Relaxed surfaces of WTaB (Cmcm)

Miller indices refer to the conventional cell with roughly a = 3.2 Å, b = 15.3 Å, c = 3.1 Å. A slab's termination, or an adsorbate's site, needn't be the most stable one. Unless it was free, the lattice is the bulk crystal's, which may come from another functional.

A (010) slab (4 B, 4 Ta and 4 W atoms), relaxed in RPBE:
12
Lattice="3.1876 0 0 0 3.2323 0 0 0 29.2949" pbc="T T F"
B 0.797 0 7.637
W 2.391 1.616 8.149
Ta 0.797 0 9.979
Ta 2.391 1.616 11.643
W 0.797 0 13.401
B 2.391 1.616 14.131
B 0.797 1.616 15.164
W 2.391 0 15.894
Ta 0.797 1.616 17.652
Ta 2.391 0 19.316
W 0.797 1.616 21.146
B 2.391 0 21.657

A (010) slab with CO added as an adsorbate (16 B, 1 C, 1 O, 16 Ta and 16 W atoms), relaxed in RPBE with the first 24 atoms held:
50
Lattice="0 6.4646 0 -6.3751 -3.2323 0 0 0 29.2949" pbc="T T F"
B -5.578 0 6.387
B -2.391 0 6.387
B -5.578 3.232 6.387
B -2.391 3.232 6.387
W -3.984 -1.616 6.899
W -3.984 1.616 6.899
W -0.797 1.616 6.899
W -0.797 4.848 6.899
Ta -5.578 0 8.729
Ta -2.391 0 8.729
Ta -5.578 3.232 8.729
Ta -2.391 3.232 8.729
Ta -3.984 -1.616 10.393
Ta -3.984 1.616 10.393
Ta -0.797 1.616 10.393
Ta -0.797 4.848 10.393
W -5.578 0 12.151
W -2.391 0 12.151
W -5.578 3.232 12.151
W -2.391 3.232 12.151
B -3.984 -1.616 12.881
B -3.984 1.616 12.881
B -0.797 1.616 12.881
B -0.797 4.848 12.881
B -5.578 -1.617 13.907
B -5.578 1.615 13.921
B -2.389 1.615 13.919
B -2.392 4.848 13.919
W -3.982 0 14.649
W -0.799 -0.001 14.649
W -3.982 3.231 14.649
W -0.799 3.232 14.649
Ta -5.578 -1.617 16.383
Ta -5.578 1.615 16.414
Ta -2.385 1.615 16.412
Ta -2.396 4.847 16.412
Ta -3.999 -0.011 18.083
Ta -0.782 0.009 18.083
Ta -3.999 3.241 18.083
Ta -0.782 3.221 18.083
W -5.578 1.615 19.902
W -2.383 1.615 19.885
W -2.398 4.847 19.886
W -5.578 -1.618 20.198
B -3.962 0.022 20.433
B -0.819 -0.025 20.433
B -3.962 3.207 20.433
B -0.819 3.254 20.433
C -5.578 -1.619 22.225
O -5.579 -1.619 23.384

A (010) slab with CO added as an adsorbate (16 B, 1 C, 1 O, 16 Ta and 16 W atoms), relaxed in RPBE with the first 24 atoms held:
50
Lattice="0 6.4646 0 -6.3751 -3.2323 0 0 0 29.2949" pbc="T T F"
B -5.578 0 6.387
B -2.391 0 6.387
B -5.578 3.232 6.387
B -2.391 3.232 6.387
W -3.984 -1.616 6.899
W -3.984 1.616 6.899
W -0.797 1.616 6.899
W -0.797 4.848 6.899
Ta -5.578 0 8.729
Ta -2.391 0 8.729
Ta -5.578 3.232 8.729
Ta -2.391 3.232 8.729
Ta -3.984 -1.616 10.393
Ta -3.984 1.616 10.393
Ta -0.797 1.616 10.393
Ta -0.797 4.848 10.393
W -5.578 0 12.151
W -2.391 0 12.151
W -5.578 3.232 12.151
W -2.391 3.232 12.151
B -3.984 -1.616 12.881
B -3.984 1.616 12.881
B -0.797 1.616 12.881
B -0.797 4.848 12.881
B -5.578 -1.618 13.918
B -5.578 1.617 13.918
B -2.389 1.617 13.918
B -2.389 4.847 13.918
W -3.984 0 14.645
W -3.984 3.232 14.649
W -0.797 0 14.65
W -0.796 3.232 14.65
Ta -5.565 -1.606 16.404
Ta -5.564 1.606 16.404
Ta -2.403 1.606 16.404
Ta -2.403 4.858 16.405
Ta -0.793 0 18.045
Ta -0.798 3.232 18.045
Ta -3.983 3.232 18.055
Ta -3.983 -0.001 18.184
W -5.612 -1.668 19.866
W -5.612 1.666 19.866
W -2.354 1.667 19.867
W -2.353 4.796 19.867
B -0.796 0 20.381
B -3.984 3.231 20.416
B -0.794 3.232 20.381
B -3.982 -0.001 20.607
C -3.975 -0.014 22.079
O -3.972 -0.024 23.245
